Relaxed structures from a DFT study of an adatom of W on free-standing monolayer 2H-MoS2

They can include metastable forms and reference structures, such as a clean host or a free molecule. Learned potentials proposed many of the starting structures, and made any amorphous part.

A slab (Mo36S72W, charge -1, net moment 1 μB), relaxed in r2SCAN+rVV10:
109
Lattice="19.0338 0 0 -9.5169 16.4837 0 0 0 19" pbc="T T F"
S 6.11 12.684 7.594
S 9.463 1.811 7.833
S 12.656 1.828 7.789
S 15.863 1.89 7.835
S 7.886 4.542 7.833
S -1.557 4.615 7.817
S 11.073 4.561 7.777
S 14.282 4.606 7.755
S -3.133 7.348 7.781
S 0.034 7.343 7.827
S 6.329 7.297 7.836
S 9.498 7.298 7.789
S 12.717 7.317 7.754
S 4.755 10.039 7.824
S 11.155 10.044 7.835
S -4.712 10.08 7.816
S -1.554 10.093 7.827
S 1.604 10.083 7.834
S 7.981 10.053 7.824
S 3.141 12.834 7.824
S 1.554 15.568 7.835
S 4.766 15.621 7.823
S 6.281 1.794 7.909
S 0.012 1.872 7.922
S 4.73 4.529 7.888
S 1.603 4.575 7.885
S 3.181 7.315 7.852
S 9.706 12.732 7.862
S -6.304 12.81 7.921
S -3.167 12.836 7.884
S -0.005 12.832 7.851
S -1.643 15.567 7.888
S 7.95 15.776 7.862
S 3.125 1.751 7.979
S -4.851 15.566 7.979
S -8.051 15.498 8.138
Mo 7.841 13.685 8.882
Mo 11.077 2.744 9.35
Mo 14.236 2.805 9.327
Mo -3.171 5.528 9.337
Mo 9.502 5.473 9.35
Mo 12.686 5.492 9.31
Mo -4.728 8.226 9.337
Mo 11.133 8.178 9.327
Mo 6.372 10.98 9.326
Mo 4.764 13.764 9.325
Mo 9.495 -0.001 9.407
Mo 12.67 0.013 9.367
Mo 15.819 0.107 9.435
Mo 7.904 2.731 9.414
Mo -1.595 2.842 9.419
Mo 0.006 5.534 9.401
Mo 3.175 5.509 9.433
Mo 6.333 5.475 9.407
Mo 4.763 8.235 9.398
Mo 7.933 8.218 9.367
Mo -1.562 8.255 9.368
Mo 1.604 8.258 9.397
Mo -6.267 10.933 9.419
Mo 9.589 10.898 9.435
Mo -3.135 10.973 9.4
Mo 0.024 10.996 9.397
Mo 3.19 10.999 9.38
Mo -1.572 13.731 9.432
Mo 1.583 13.743 9.397
Mo 4.727 2.725 9.483
Mo 1.571 2.791 9.49
Mo -4.728 13.701 9.489
Mo -3.207 16.467 9.483
Mo -0.111 0.21 9.64
Mo -7.804 13.534 9.639
Mo -6.415 16.442 9.581
S 6.562 12.947 10.76
S 9.519 1.839 10.945
S 12.67 1.858 10.9
S 15.761 1.986 10.925
S 7.939 4.576 10.945
S 11.106 4.58 10.887
S 14.254 4.62 10.88
S -1.618 4.672 10.946
S -3.162 7.332 10.904
S 6.358 7.321 10.945
S 9.531 7.296 10.9
S 12.715 7.286 10.88
S 0.007 7.362 10.948
S 11.187 9.908 10.925
S -4.694 9.999 10.946
S 7.93 10.044 10.924
S -1.551 10.061 10.948
S 4.804 10.102 10.919
S 3.22 12.845 10.918
W 8.743 14.205 10.936
S 1.588 15.581 10.945
S 4.733 15.581 10.923
S 6.344 1.83 11.015
S 4.757 4.592 10.995
S 1.58 4.654 10.998
S 3.183 7.355 10.97
S 1.617 10.091 10.951
S -3.11 12.777 10.998
S 0.031 12.815 10.969
S -1.575 15.559 10.995
S 3.14 1.841 11.073
S -0.033 2.058 11.091
S -6.164 12.678 11.09
S -4.766 15.534 11.073
S -8.106 15.466 11.161
S 9.995 12.344 11.406
S 7.757 16.219 11.406

A slab (Mo36S72W, charge -1, net moment 3 μB), relaxed in r2SCAN+rVV10:
109
Lattice="19.0338 0 0 -9.5169 16.4837 0 0 0 19" pbc="T T F"
S -3.163 12.812 7.345
S -0.004 1.827 7.38
S 3.176 1.842 7.363
S 6.352 1.845 7.362
S 9.524 1.841 7.376
S 12.696 1.825 7.398
S 15.859 1.812 7.408
S -1.589 4.566 7.382
S 1.587 4.584 7.369
S 4.766 4.595 7.378
S 7.934 4.596 7.388
S 11.102 4.586 7.39
S 14.275 4.572 7.388
S -3.173 7.316 7.373
S 0.002 7.321 7.372
S 3.179 7.335 7.387
S 9.503 7.347 7.416
S 12.684 7.324 7.387
S 6.355 7.35 7.417
S -4.762 10.063 7.367
S -1.583 10.063 7.36
S 1.598 10.072 7.386
S 4.782 10.096 7.45
S 11.088 10.073 7.408
S -6.333 12.809 7.356
S 0.004 12.814 7.36
S 3.186 12.815 7.417
S 9.529 12.804 7.424
S 4.759 15.548 7.441
S -7.917 15.582 7.354
S -4.752 15.575 7.35
S -1.577 15.574 7.356
S 1.599 15.573 7.385
S 7.921 15.568 7.429
S 7.91 10.104 7.482
S 6.373 12.837 7.555
Mo 3.185 0.007 8.917
Mo 6.351 0.005 8.908
Mo 9.515 0.004 8.925
Mo -1.585 2.742 8.947
Mo 1.591 2.755 8.922
Mo 4.763 2.753 8.921
Mo 7.933 2.753 8.929
Mo 11.103 2.752 8.942
Mo -3.17 5.492 8.936
Mo 0 5.492 8.929
Mo 3.169 5.495 8.933
Mo 6.346 5.5 8.949
Mo 12.694 5.494 8.944
Mo -4.752 8.238 8.931
Mo -1.587 8.237 8.924
Mo 1.578 8.237 8.937
Mo -6.332 10.986 8.934
Mo -3.168 10.985 8.911
Mo -0.008 10.983 8.922
Mo -4.738 13.735 8.9
Mo -1.588 13.734 8.906
Mo 1.562 13.734 8.935
Mo -7.887 13.774 8.908
Mo -9.473 16.469 8.924
Mo 12.681 0.003 8.968
Mo 14.276 2.752 8.953
Mo 9.519 5.499 8.952
Mo 4.747 8.234 8.968
Mo 7.93 8.248 8.999
Mo 11.114 8.238 8.958
Mo 3.153 10.982 8.976
Mo 9.534 10.975 9.005
Mo 4.707 13.746 9.025
Mo 8.017 13.765 8.972
Mo 6.319 16.482 8.986
Mo 6.324 10.978 9.068
S 0.021 1.823 10.481
S 3.18 1.835 10.473
S 6.344 1.828 10.474
S 9.511 1.831 10.486
S 12.681 1.844 10.508
S 15.861 1.85 10.516
S -1.581 4.579 10.492
S 1.584 4.576 10.485
S 4.754 4.573 10.488
S 7.93 4.573 10.498
S 11.107 4.579 10.501
S 14.281 4.586 10.501
S -3.166 7.327 10.487
S -0.009 7.321 10.486
S 3.15 7.309 10.502
S 6.333 7.312 10.527
S 9.533 7.317 10.524
S 12.709 7.322 10.501
S -4.741 10.075 10.48
S -1.593 10.071 10.475
S 1.552 10.061 10.501
S 11.15 10.055 10.519
S -6.308 12.837 10.465
S -3.167 12.82 10.462
S -0.028 12.816 10.476
S 3.081 12.818 10.528
S -7.895 15.576 10.498
S -4.744 15.567 10.46
S -1.593 15.565 10.466
S 1.559 15.567 10.496
S 4.701 10.023 10.554
S 7.947 10.067 10.584
S 4.733 15.589 10.557
S 9.69 12.774 10.664
S 7.931 15.616 10.656
S 5.967 12.675 10.912
W 7.841 13.584 11.655

A slab (Mo36S72W, charge -1, net moment 5 μB), relaxed in r2SCAN+rVV10:
109
Lattice="19.0338 0 0 -9.5169 16.4837 0 0 0 19" pbc="T T F"
S 3.173 1.834 7.236
S 6.349 1.836 7.235
S 9.523 1.835 7.243
S 1.583 4.58 7.238
S 4.761 4.585 7.24
S 7.935 4.586 7.247
S -3.175 7.323 7.248
S -0.003 7.323 7.242
S 3.172 7.327 7.244
S -1.588 10.069 7.24
S 1.588 10.073 7.245
S -6.351 12.818 7.247
S -3.171 12.816 7.233
S 0 12.818 7.238
S -7.915 15.576 7.229
S -4.756 15.569 7.234
S -1.581 15.569 7.235
S 1.594 15.57 7.25
S -0.006 1.823 7.251
S 12.696 1.829 7.258
S 15.865 1.816 7.272
S -1.589 4.568 7.253
S 11.106 4.583 7.252
S 14.278 4.575 7.256
S 6.351 7.336 7.258
S 9.516 7.337 7.264
S 12.687 7.329 7.256
S -4.767 10.073 7.25
S 4.765 10.076 7.265
S 7.935 10.085 7.291
S 11.09 10.083 7.275
S 3.174 12.822 7.257
S 6.352 12.824 7.322
S 9.494 12.828 7.321
S 7.927 15.539 7.32
S 4.766 15.568 7.278
Mo 3.181 0.005 8.796
Mo 6.349 0.002 8.788
Mo 9.516 0.001 8.796
Mo 12.685 0.002 8.819
Mo 15.848 0.001 8.849
Mo 7.932 2.749 8.795
Mo 11.104 2.75 8.805
Mo 14.276 2.75 8.817
Mo 17.448 2.742 8.817
Mo 1.589 2.752 8.793
Mo 4.761 2.75 8.791
Mo -3.17 5.495 8.808
Mo 0 5.494 8.799
Mo 3.169 5.494 8.796
Mo 6.344 5.496 8.802
Mo 9.519 5.496 8.808
Mo 12.692 5.496 8.809
Mo -4.755 8.242 8.807
Mo -1.587 8.24 8.799
Mo 1.582 8.239 8.799
Mo 4.751 8.235 8.81
Mo 7.931 8.24 8.827
Mo 11.107 8.241 8.82
Mo -6.344 10.99 8.816
Mo -3.171 10.988 8.796
Mo -0.004 10.986 8.795
Mo 3.164 10.985 8.813
Mo 6.336 10.969 8.845
Mo -4.749 13.736 8.789
Mo -1.588 13.734 8.79
Mo 1.574 13.734 8.802
Mo 4.73 13.745 8.834
Mo -7.917 13.784 8.793
Mo -9.469 16.463 8.794
Mo 9.519 10.98 8.858
Mo 7.921 13.728 8.867
S 3.178 1.837 10.347
S 6.345 1.831 10.346
S -3.171 12.821 10.348
S -4.749 15.569 10.345
S -1.589 15.567 10.346
S 0.018 1.823 10.353
S 9.513 1.831 10.353
S 12.683 1.837 10.369
S 15.859 1.849 10.385
S -1.58 4.58 10.362
S 1.586 4.577 10.353
S 4.756 4.576 10.351
S 7.929 4.575 10.356
S 11.104 4.579 10.363
S 14.278 4.585 10.367
S -3.168 7.328 10.362
S -0.002 7.325 10.355
S 3.161 7.317 10.357
S 6.337 7.316 10.368
S 9.521 7.319 10.374
S 12.699 7.324 10.368
S 4.73 10.049 10.379
S -4.75 10.077 10.361
S -1.588 10.073 10.352
S 1.573 10.068 10.357
S 7.927 10.058 10.404
S 11.126 10.061 10.388
S -6.333 12.839 10.35
S -0.013 12.817 10.351
S 3.134 12.813 10.372
S -7.905 15.58 10.384
S 1.573 15.567 10.361
S 4.738 15.573 10.396
S 6.229 12.771 10.511
S 9.609 12.796 10.566
S 7.937 15.626 10.563
W 7.912 13.707 11.771

A slab (Mo36S72W, charge -1, net moment 1 μB), relaxed in HSE06:
109
Lattice="18.902 0 0 -9.451 16.3696 0 0 0 19" pbc="T T F"
S 6.056 12.591 7.602
S 9.395 1.798 7.839
S 12.567 1.815 7.795
S 15.753 1.875 7.845
S 7.83 4.509 7.838
S 10.995 4.529 7.783
S -1.547 4.584 7.823
S 14.182 4.574 7.76
S 6.283 7.245 7.841
S 9.431 7.247 7.794
S -3.112 7.298 7.787
S 0.033 7.292 7.833
S 12.628 7.267 7.76
S -4.679 10.01 7.823
S -1.544 10.024 7.833
S 1.591 10.013 7.841
S 4.719 9.967 7.831
S 7.925 9.982 7.831
S 11.076 9.977 7.844
S 3.116 12.745 7.831
S 1.54 15.46 7.842
S 4.732 15.513 7.833
S 6.235 1.781 7.916
S 0.012 1.86 7.931
S 1.591 4.543 7.892
S 4.696 4.496 7.894
S 3.157 7.264 7.857
S 9.647 12.644 7.872
S -6.259 12.721 7.932
S -3.146 12.748 7.892
S -0.006 12.744 7.858
S -1.634 15.459 7.895
S 7.897 15.673 7.872
S 3.101 1.736 7.989
S -4.822 15.459 7.99
S -8.002 15.387 8.158
Mo 7.781 13.586 8.881
Mo 10.999 2.725 9.347
Mo 14.136 2.786 9.326
Mo 9.435 5.434 9.347
Mo -3.15 5.49 9.335
Mo 12.597 5.454 9.307
Mo 11.055 8.121 9.325
Mo -4.696 8.168 9.335
Mo 6.325 10.898 9.324
Mo 4.726 13.669 9.326
Mo 9.427 -0.001 9.405
Mo 12.579 0.013 9.366
Mo 15.707 0.106 9.437
Mo 7.848 2.712 9.411
Mo -1.586 2.825 9.419
Mo 6.288 5.436 9.404
Mo 0.004 5.497 9.399
Mo 3.152 5.471 9.431
Mo -1.552 8.198 9.366
Mo 1.592 8.201 9.395
Mo 4.729 8.176 9.395
Mo 7.876 8.159 9.365
Mo 9.52 10.821 9.436
Mo -6.222 10.855 9.419
Mo -3.113 10.896 9.399
Mo 0.022 10.919 9.396
Mo 3.166 10.922 9.38
Mo -1.562 13.635 9.432
Mo 1.57 13.649 9.397
Mo 4.694 2.706 9.482
Mo 1.561 2.775 9.491
Mo -4.692 13.605 9.492
Mo -3.185 16.353 9.483
Mo -0.11 0.217 9.643
Mo -7.743 13.438 9.643
Mo -6.371 16.329 9.586
S 6.511 12.852 10.749
S 9.452 1.827 10.934
S 12.581 1.847 10.89
S 15.649 1.973 10.916
S 7.883 4.545 10.934
S 11.028 4.549 10.875
S -1.609 4.642 10.937
S 14.153 4.588 10.87
S 9.465 7.244 10.889
S 12.625 7.235 10.869
S -3.142 7.28 10.894
S 0.005 7.311 10.938
S 6.312 7.268 10.935
S 11.108 9.838 10.915
S -4.66 9.926 10.937
S -1.541 9.99 10.938
S 1.604 10.02 10.941
S 4.768 10.028 10.909
S 7.872 9.971 10.914
S 3.193 12.755 10.91
W 8.679 14.106 10.924
S 1.575 15.474 10.936
S 4.695 15.473 10.915
S 6.3 1.819 11.006
S 1.568 4.625 10.989
S 4.724 4.561 10.985
S 3.16 7.304 10.959
S -3.086 12.686 10.99
S 0.029 12.725 10.961
S -1.564 15.452 10.986
S 3.118 1.834 11.066
S -0.036 2.054 11.086
S -6.115 12.583 11.086
S -4.729 15.425 11.066
S -8.044 15.364 11.153
S 9.934 12.253 11.398
S 7.702 16.118 11.398

A slab (Mo36S72W, charge -2, net moment 4 μB), relaxed in r2SCAN+rVV10:
109
Lattice="19.0338 0 0 -9.5169 16.4837 0 0 0 19" pbc="T T F"
S 6.341 1.832 7.246
S 9.517 1.832 7.239
S 12.694 1.832 7.246
S 7.929 4.583 7.243
S 11.105 4.583 7.243
S -1.585 10.071 7.25
S 1.586 10.071 7.25
S 0 12.816 7.244
S -1.585 15.563 7.239
S 1.586 15.563 7.239
S 3.179 1.84 7.258
S 15.855 1.84 7.257
S -1.578 4.559 7.269
S 1.578 4.559 7.269
S 4.754 4.579 7.252
S 14.28 4.579 7.252
S -3.167 7.326 7.251
S 0 7.313 7.258
S 3.168 7.326 7.251
S 6.344 7.334 7.251
S 9.517 7.337 7.253
S 12.69 7.334 7.251
S -4.759 10.078 7.257
S 4.76 10.078 7.257
S 7.936 10.09 7.271
S 11.099 10.09 7.271
S -6.356 12.833 7.284
S -3.178 12.821 7.254
S 3.179 12.821 7.254
S 6.357 12.833 7.284
S 9.517 12.842 7.312
S -4.77 15.569 7.262
S 4.771 15.569 7.262
S 0 1.78 7.356
S -7.959 15.58 7.354
S 7.96 15.58 7.353
Mo 3.187 0.049 8.814
Mo 15.848 0.05 8.814
Mo 1.631 2.725 8.827
Mo 7.933 2.749 8.795
Mo 11.101 2.749 8.795
Mo 17.403 2.725 8.827
Mo 4.765 2.751 8.814
Mo 14.269 2.751 8.813
Mo -3.171 5.499 8.807
Mo 0 5.488 8.825
Mo 3.172 5.499 8.808
Mo 6.346 5.499 8.801
Mo 9.517 5.497 8.799
Mo 12.689 5.499 8.801
Mo -4.753 8.243 8.807
Mo -1.583 8.243 8.808
Mo 1.583 8.243 8.808
Mo 4.754 8.243 8.807
Mo 7.929 8.244 8.812
Mo 11.105 8.244 8.811
Mo -6.336 10.987 8.825
Mo -3.165 10.989 8.808
Mo 0 10.988 8.803
Mo 3.166 10.989 8.808
Mo 6.336 10.987 8.825
Mo 9.517 10.992 8.84
Mo -4.752 13.734 8.825
Mo -1.582 13.734 8.8
Mo 1.583 13.734 8.8
Mo 4.753 13.734 8.825
Mo -3.16 16.481 8.798
Mo 0 16.481 8.793
Mo 3.161 16.481 8.798
Mo -7.922 13.72 8.877
Mo 7.922 13.72 8.877
Mo 9.517 16.469 8.923
S 9.517 1.83 10.348
S 3.199 1.843 10.412
S 6.357 1.83 10.356
S 12.677 1.83 10.356
S 15.835 1.843 10.412
S -1.597 4.576 10.371
S 1.598 4.576 10.371
S 4.763 4.585 10.361
S 7.933 4.578 10.352
S 11.102 4.578 10.352
S 14.271 4.585 10.361
S -3.168 7.328 10.364
S 0 7.326 10.367
S 3.168 7.328 10.364
S 6.341 7.325 10.361
S 9.517 7.322 10.36
S 12.693 7.325 10.361
S -4.744 10.067 10.368
S -1.581 10.073 10.364
S 1.581 10.073 10.364
S 4.744 10.067 10.369
S 7.924 10.065 10.38
S 11.11 10.065 10.38
S -6.309 12.799 10.399
S -3.158 12.82 10.366
S 0 12.82 10.357
S 3.158 12.821 10.366
S 6.31 12.799 10.399
S 9.517 12.806 10.425
S -4.74 15.581 10.362
S -1.579 15.566 10.354
S 1.58 15.566 10.354
S 4.741 15.581 10.362
S -7.822 15.51 10.599
S 7.824 15.512 10.598
S 0 1.931 10.698
W 9.517 16.451 11.761

A slab (Mo36S72W, charge -2, net moment 2 μB), relaxed in r2SCAN+rVV10:
109
Lattice="19.0338 0 0 -9.5169 16.4837 0 0 0 19" pbc="T T F"
S 6.335 1.831 7.332
S 9.516 1.83 7.319
S 12.698 1.83 7.326
S 15.861 1.832 7.34
S -1.579 4.571 7.337
S 1.582 4.57 7.339
S 4.754 4.573 7.332
S 7.928 4.578 7.322
S 11.105 4.578 7.319
S 14.281 4.572 7.326
S -3.168 7.329 7.316
S 0.001 7.321 7.323
S 3.169 7.328 7.32
S 6.343 7.327 7.323
S 9.517 7.329 7.322
S 12.691 7.328 7.319
S -4.756 10.078 7.318
S -1.584 10.075 7.316
S 1.585 10.074 7.317
S 4.756 10.076 7.32
S 7.934 10.081 7.332
S 11.099 10.082 7.332
S -6.351 12.833 7.34
S -3.179 12.825 7.325
S 0 12.819 7.316
S 3.178 12.823 7.323
S 6.351 12.829 7.34
S -4.772 15.568 7.34
S -1.588 15.565 7.318
S 1.586 15.564 7.316
S 4.77 15.566 7.337
S 0.004 1.812 7.41
S 3.174 1.833 7.353
S 9.517 12.818 7.354
S 7.951 15.575 7.411
S -7.975 15.594 7.451
Mo 3.2 0.034 8.915
Mo 15.85 0.034 8.901
Mo 1.625 2.748 8.906
Mo 7.933 2.746 8.877
Mo 11.103 2.746 8.874
Mo 14.276 2.748 8.894
Mo 17.413 2.742 8.901
Mo 4.761 2.75 8.903
Mo -3.173 5.507 8.876
Mo 0.001 5.5 8.891
Mo 3.173 5.507 8.882
Mo 6.345 5.496 8.879
Mo 9.518 5.494 8.874
Mo 12.691 5.496 8.874
Mo -4.754 8.245 8.872
Mo -1.584 8.247 8.873
Mo 1.584 8.247 8.875
Mo 4.754 8.245 8.875
Mo 7.929 8.241 8.879
Mo 11.105 8.241 8.877
Mo -6.334 10.985 8.882
Mo -3.167 10.989 8.874
Mo 0 10.99 8.873
Mo 3.167 10.989 8.875
Mo 6.335 10.983 8.882
Mo 9.516 10.985 8.903
Mo -4.756 13.735 8.894
Mo -1.583 13.733 8.874
Mo 1.583 13.733 8.873
Mo 4.755 13.734 8.891
Mo 7.95 13.702 8.907
Mo 11.088 13.696 8.915
Mo -3.163 16.477 8.882
Mo 0 16.479 8.872
Mo 3.162 16.479 8.876
Mo 18.99 0.026 8.969
S 6.357 1.827 10.44
S 9.519 1.828 10.428
S 12.682 1.827 10.434
S -1.6 4.593 10.438
S 1.598 4.598 10.445
S 4.761 4.592 10.441
S 7.933 4.579 10.43
S 11.104 4.578 10.428
S 14.276 4.588 10.434
S -3.17 7.335 10.431
S -0.001 7.336 10.435
S 3.17 7.337 10.435
S 6.342 7.328 10.431
S 9.518 7.324 10.43
S 12.694 7.327 10.428
S -4.747 10.07 10.432
S -1.583 10.075 10.431
S 1.582 10.076 10.432
S 4.748 10.071 10.435
S 7.921 10.065 10.441
S 11.113 10.065 10.44
S -3.163 12.816 10.435
S 0 12.818 10.431
S 3.164 12.818 10.435
S 6.334 12.801 10.445
S -1.577 15.561 10.432
S 1.58 15.562 10.431
S 4.74 15.574 10.438
S 3.188 1.84 10.49
S 15.85 1.839 10.486
S -6.331 12.797 10.451
S 9.518 12.802 10.49
S -4.731 15.569 10.451
S 0.002 1.983 10.712
S -7.776 15.478 10.735
S 7.801 15.489 10.714
W -9.51 16.48 11.684

A slab (Mo36S72W, charge -2, net moment 4 μB), relaxed in r2SCAN+rVV10:
109
Lattice="19.0338 0 0 -9.5169 16.4837 0 0 0 19" pbc="T T F"
S 0.042 1.802 6.813
S 3.21 1.807 6.831
S 12.722 1.823 6.828
S 15.897 1.811 6.819
S -1.586 4.636 6.771
S 1.604 4.578 6.802
S 4.784 4.563 6.832
S 7.961 4.562 6.849
S 14.299 4.554 6.828
S -3.172 7.339 6.832
S 0.006 7.348 6.807
S 3.187 7.324 6.813
S 6.37 7.311 6.831
S 9.546 7.308 6.849
S -1.591 10.084 6.834
S 1.584 10.074 6.818
S 4.767 10.061 6.813
S 7.957 10.059 6.832
S -0.012 12.819 6.834
S 3.156 12.804 6.807
S 6.354 12.805 6.802
S 9.557 12.799 6.831
S 4.708 15.538 6.771
S 7.976 15.545 6.813
S 1.575 15.561 6.832
S 6.368 1.818 6.855
S 9.542 1.822 6.852
S 11.136 4.559 6.854
S 12.709 7.308 6.852
S -4.756 10.078 6.855
S 11.126 10.059 6.855
S -6.342 12.827 6.87
S -3.178 12.823 6.858
S -7.948 15.578 6.892
S -4.763 15.562 6.87
S -1.59 15.563 6.855
Mo 1.627 2.74 8.339
Mo -1.53 2.798 8.3
Mo 7.957 13.704 8.34
Mo 6.328 16.409 8.3
Mo 3.173 0.003 8.425
Mo 18.992 0.023 8.437
Mo 4.776 2.738 8.398
Mo 7.956 2.735 8.408
Mo 11.142 2.726 8.4
Mo 14.334 2.713 8.365
Mo -3.148 5.496 8.374
Mo 0.004 5.512 8.35
Mo 3.186 5.494 8.365
Mo 6.364 5.484 8.391
Mo 9.545 5.478 8.405
Mo 12.727 5.47 8.4
Mo -4.746 8.241 8.402
Mo 1.595 8.243 8.368
Mo 4.771 8.234 8.372
Mo 7.949 8.229 8.391
Mo 11.125 8.225 8.408
Mo -1.576 8.251 8.379
Mo -6.335 10.987 8.417
Mo -3.167 10.989 8.407
Mo 0.002 10.987 8.385
Mo 3.176 10.98 8.368
Mo 6.351 10.977 8.365
Mo 9.533 10.978 8.398
Mo -4.754 13.733 8.424
Mo -1.584 13.731 8.407
Mo 1.583 13.722 8.379
Mo 4.745 13.723 8.35
Mo 11.101 13.734 8.425
Mo -3.167 16.476 8.417
Mo 0.006 16.472 8.402
Mo 3.182 16.461 8.374
S 12.772 1.803 9.939
S 14.341 4.52 9.939
S -1.574 4.575 9.904
S 1.589 4.577 9.903
S 4.763 4.581 9.936
S -3.15 7.32 9.939
S 0.013 7.323 9.923
S 3.18 7.321 9.923
S 6.353 7.32 9.938
S -1.572 10.068 9.948
S 1.598 10.066 9.929
S 4.766 10.068 9.923
S 7.93 10.068 9.936
S 0.012 12.81 9.949
S 3.181 12.81 9.923
S 6.347 12.818 9.903
S 1.601 15.551 9.939
S 4.767 15.558 9.904
S 3.168 1.846 9.955
S 6.359 1.83 9.963
S 9.552 1.818 9.96
S 7.949 4.571 9.956
S 11.143 4.555 9.957
S 9.532 7.313 9.956
S 12.718 7.302 9.96
S -4.747 10.067 9.965
S 11.111 10.061 9.963
S -6.345 12.818 9.978
S -3.161 12.814 9.97
S 9.502 12.816 9.955
S -7.956 15.582 9.977
S -4.757 15.568 9.978
S -1.575 15.56 9.965
S -0.111 1.872 10.082
S 7.84 15.644 10.083
W 16.638 1.383 10.489
S 15.531 2.024 12.229

A slab (Mo36S72W, charge -2, net moment 6 μB), relaxed in r2SCAN+rVV10:
109
Lattice="19.0338 0 0 -9.5169 16.4837 0 0 0 19" pbc="T T F"
S 3.187 1.838 7.227
S 6.344 1.833 7.231
S 9.521 1.831 7.231
S 12.699 1.833 7.247
S 1.579 4.566 7.249
S 4.758 4.579 7.233
S 7.934 4.583 7.23
S 11.108 4.582 7.239
S -0.004 7.312 7.249
S 3.169 7.326 7.234
S 6.346 7.331 7.236
S 9.52 7.332 7.242
S 12.692 7.33 7.247
S -1.59 10.069 7.244
S 1.582 10.07 7.238
S 4.759 10.073 7.241
S -3.184 12.821 7.246
S -0.003 12.815 7.236
S 3.176 12.82 7.243
S -4.769 15.566 7.245
S -1.586 15.564 7.229
S 1.585 15.566 7.235
S -0.004 1.798 7.325
S 15.87 1.832 7.277
S -1.582 4.561 7.27
S 14.282 4.574 7.255
S -3.172 7.321 7.251
S -4.763 10.076 7.252
S 7.938 10.084 7.255
S 11.1 10.085 7.26
S -6.359 12.833 7.273
S 6.352 12.825 7.264
S 9.522 12.833 7.289
S -7.958 15.578 7.327
S 4.762 15.568 7.256
S 7.942 15.574 7.33
Mo 6.351 0 8.783
Mo 9.513 -0.001 8.784
Mo 15.83 0.013 8.833
Mo 3.185 0.05 8.791
Mo 1.636 2.723 8.791
Mo 4.764 2.75 8.791
Mo 7.934 2.749 8.782
Mo 11.102 2.747 8.79
Mo 14.273 2.748 8.815
Mo 17.432 2.747 8.849
Mo -3.171 5.496 8.811
Mo 0 5.488 8.813
Mo 3.173 5.497 8.787
Mo 6.347 5.496 8.784
Mo 9.518 5.496 8.789
Mo 12.689 5.497 8.799
Mo -4.757 8.242 8.802
Mo -1.584 8.24 8.801
Mo 1.585 8.239 8.793
Mo 4.755 8.239 8.789
Mo 7.93 8.242 8.796
Mo 11.105 8.242 8.802
Mo -6.341 10.989 8.814
Mo -3.171 10.99 8.8
Mo -0.002 10.986 8.792
Mo 3.167 10.986 8.792
Mo 6.337 10.983 8.805
Mo 9.517 10.989 8.823
Mo -4.759 13.739 8.811
Mo -1.587 13.736 8.789
Mo 1.581 13.733 8.789
Mo 4.75 13.733 8.809
Mo 7.926 13.712 8.844
Mo 3.161 16.481 8.798
Mo 11.103 13.726 8.857
Mo 9.509 16.477 8.88
S 6.352 1.833 10.337
S 9.513 1.83 10.338
S 1.603 4.568 10.346
S 4.763 4.583 10.339
S 7.931 4.578 10.338
S 11.098 4.578 10.344
S 3.172 7.324 10.345
S 6.341 7.322 10.342
S 9.515 7.321 10.347
S 1.582 10.071 10.345
S 4.747 10.062 10.349
S -0.003 12.818 10.343
S 3.159 12.814 10.349
S -4.748 15.585 10.345
S -1.585 15.569 10.34
S 1.571 15.565 10.343
S 3.199 1.844 10.381
S 12.675 1.831 10.353
S 15.839 1.838 10.393
S -1.588 4.598 10.379
S 14.268 4.583 10.361
S -3.171 7.332 10.358
S 0.005 7.326 10.354
S 12.69 7.326 10.354
S -4.75 10.069 10.359
S -1.582 10.074 10.352
S 7.923 10.063 10.361
S 11.106 10.065 10.366
S -6.32 12.807 10.382
S -3.165 12.824 10.352
S 6.315 12.796 10.374
S 9.513 12.802 10.401
S 4.719 15.559 10.367
S 7.818 15.521 10.5
S 0.001 1.895 10.563
S -7.835 15.536 10.569
W 9.498 16.454 11.773
